Relaxed crystal structures

CsTbMo2O8 (Pccm), relaxed in r2SCAN+rVV10:
{"group": "Pccm", "cell": {"a": 5.031, "b": 9.49, "c": 7.921}, "sites": [["Cs", "2e", 0, 0, 0.25], ["Tb", "2g", 0, 0.5, 0.25], ["Mo", "4q", 0.479, 0.3039, 0], ["O", "4q", 0.2519, 0.5641, 0], ["O", "4q", 0.3812, 0.8612, 0], ["O", "8r", 0.2611, 0.3106, 0.1765]]}

CsAlMo2O8 (P-3m1), relaxed in r2SCAN+rVV10:
{"group": "P-3m1", "cell": {"a": 5.568, "c": 7.847}, "sites": [["Cs", "1b", 0, 0, 0.5], ["Al", "1a", 0, 0, 0], ["Mo", "2d", "1/3", "2/3", 0.2101], ["O", "2d", "1/3", "2/3", 0.4298], ["O", "6i", 0.1582, 0.8418, 0.1408]]}

CsTa(PO4)2 (P-3), relaxed in r2SCAN+rVV10:
{"group": "P-3", "cell": {"a": 5.042, "c": 8.789}, "sites": [["Cs", "1b", 0, 0, 0.5], ["Ta", "1a", 0, 0, 0], ["P", "2d", "1/3", "2/3", 0.1985], ["O", "2d", "1/3", "2/3", 0.3666], ["O", "6g", 0.2597, 0.3525, 0.1297]]}

CsAlW2O8 (P-3m1), relaxed in r2SCAN+rVV10:
{"group": "P-3m1", "cell": {"a": 5.585, "c": 7.859}, "sites": [["Cs", "1b", 0, 0, 0.5], ["Al", "1a", 0, 0, 0], ["W", "2d", "1/3", "2/3", 0.2095], ["O", "2d", "1/3", "2/3", 0.4309], ["O", "6i", 0.1578, 0.8422, 0.1401]]}

CsGa(SO4)2 (P-3), relaxed in r2SCAN+rVV10:
{"group": "P-3", "cell": {"a": 4.779, "c": 8.76}, "sites": [["Cs", "1b", 0, 0, 0.5], ["Ga", "1a", 0, 0, 0], ["S", "2d", "1/3", "2/3", 0.1884], ["O", "2d", "1/3", "2/3", 0.3541], ["O", "6g", 0.2952, 0.3558, 0.1321]]}

CsGa(SeO4)2 (P-3), relaxed in r2SCAN+rVV10:
{"group": "P-3", "cell": {"a": 4.944, "c": 8.924}, "sites": [["Cs", "1b", 0, 0, 0.5], ["Ga", "1a", 0, 0, 0], ["Se", "2d", "1/3", "2/3", 0.1893], ["O", "2d", "1/3", "2/3", 0.3705], ["O", "6g", 0.3015, 0.334, 0.1307]]}

CsGa(SeO4)2 (R-3), relaxed in r2SCAN+rVV10:
{"group": "R-3", "cell": {"a": 4.933, "c": 26.7}, "sites": [["Cs", "3b", 0, 0, 0.5], ["Ga", "3a", 0, 0, 0], ["Se", "6c", 0, 0, 0.2703], ["O", "6c", 0, 0, 0.2098], ["O", "18f", 0.694, 0.6649, 0.0434]]}

CsGa(SeO4)2 (C2/m), relaxed in r2SCAN+rVV10:
{"group": "C2/m", "cell": {"a": 8.183, "b": 5.389, "c": 8.645, "beta": 97.91}, "sites": [["Cs", "2a", 0, 0, 0], ["Ga", "2c", 0, 0, 0.5], ["Se", "4i", 0.3835, 0, 0.6794], ["O", "4i", 0.2386, 0, 0.5267], ["O", "4i", 0.3225, 0, 0.8492], ["O", "8j", 0.0025, 0.2529, 0.6666]]}
